Relaxed crystal structures

Cs3NaBe2F8 (P-3m1), relaxed in r2SCAN:
{"group": "P-3m1", "cell": {"a": 5.931, "c": 7.859}, "sites": [["Cs", "1a", 0, 0, 0], ["Cs", "2d", "1/3", "2/3", 0.3027], ["Na", "1b", 0, 0, 0.5], ["Be", "2d", "1/3", "2/3", 0.7368], ["F", "2d", "1/3", "2/3", 0.931], ["F", "6i", 0.1896, 0.8104, 0.6676]]}

Na2BeF4 (P-3m1), relaxed in r2SCAN:
{"group": "P-3m1", "cell": {"a": 5.413, "c": 6.434}, "sites": [["Na", "1a", 0, 0, 0], ["Na", "2d", "1/3", "2/3", 0.3621], ["Na", "1b", 0, 0, 0.5], ["Be", "2d", "1/3", "2/3", 0.8018], ["F", "2d", "1/3", "2/3", 0.0341], ["F", "6i", 0.181, 0.819, 0.7045]]}

Na3LiBe2F8 (P-3m1), relaxed in r2SCAN:
{"group": "P-3m1", "cell": {"a": 5.175, "c": 6.343}, "sites": [["Na", "1a", 0, 0, 0], ["Na", "2d", "1/3", "2/3", 0.3582], ["Li", "1b", 0, 0, 0.5], ["Be", "2d", "1/3", "2/3", 0.7872], ["F", "2d", "1/3", "2/3", 0.023], ["F", "6i", 0.1741, 0.8259, 0.6886]]}

KNa2LiBe2F8 (P-3m1), relaxed in r2SCAN:
{"group": "P-3m1", "cell": {"a": 5.25, "c": 6.537}, "sites": [["K", "1a", 0, 0, 0], ["Na", "2d", "1/3", "2/3", 0.3464], ["Li", "1b", 0, 0, 0.5], ["Be", "2d", "1/3", "2/3", 0.7734], ["F", "2d", "1/3", "2/3", 1.0054], ["F", "6i", 0.1768, 0.8232, 0.6769]]}

K2NaLiBe2F8 (P-3m1), relaxed in r2SCAN:
{"group": "P-3m1", "cell": {"a": 5.366, "c": 6.901}, "sites": [["Na", "1a", 0, 0, 0], ["K", "2d", "1/3", "2/3", 0.3404], ["Li", "1b", 0, 0, 0.5], ["Be", "2d", "1/3", "2/3", 0.7696], ["F", "2d", "1/3", "2/3", 0.9861], ["F", "6i", 0.1759, 0.8241, 0.6853]]}

NaLiBeF4 (P-3m1), relaxed in r2SCAN:
{"group": "P-3m1", "cell": {"a": 5.151, "c": 6.256}, "sites": [["Li", "1a", 0, 0, 0], ["Na", "2d", "1/3", "2/3", 0.3646], ["Li", "1b", 0, 0, 0.5], ["Be", "2d", "1/3", "2/3", 0.7937], ["F", "2d", "1/3", "2/3", 0.0309], ["F", "6i", 0.1729, 0.8271, 0.6942]]}

RbNa2LiBe2F8 (P-3m1), relaxed in r2SCAN:
{"group": "P-3m1", "cell": {"a": 5.309, "c": 6.662}, "sites": [["Rb", "1a", 0, 0, 0], ["Na", "2d", "1/3", "2/3", 0.3414], ["Li", "1b", 0, 0, 0.5], ["Be", "2d", "1/3", "2/3", 0.7649], ["F", "2d", "1/3", "2/3", 0.994], ["F", "6i", 0.1785, 0.8215, 0.67]]}

KNa2LiBe2F8 (P-3), relaxed in r2SCAN:
{"group": "P-3", "cell": {"a": 5.238, "c": 6.557}, "sites": [["K", "1a", 0, 0, 0], ["Na", "2d", "1/3", "2/3", 0.3429], ["Li", "1b", 0, 0, 0.5], ["Be", "2d", "1/3", "2/3", 0.7692], ["F", "2d", "1/3", "2/3", 0], ["F", "6g", 0.1183, 0.3576, 0.6751]]}
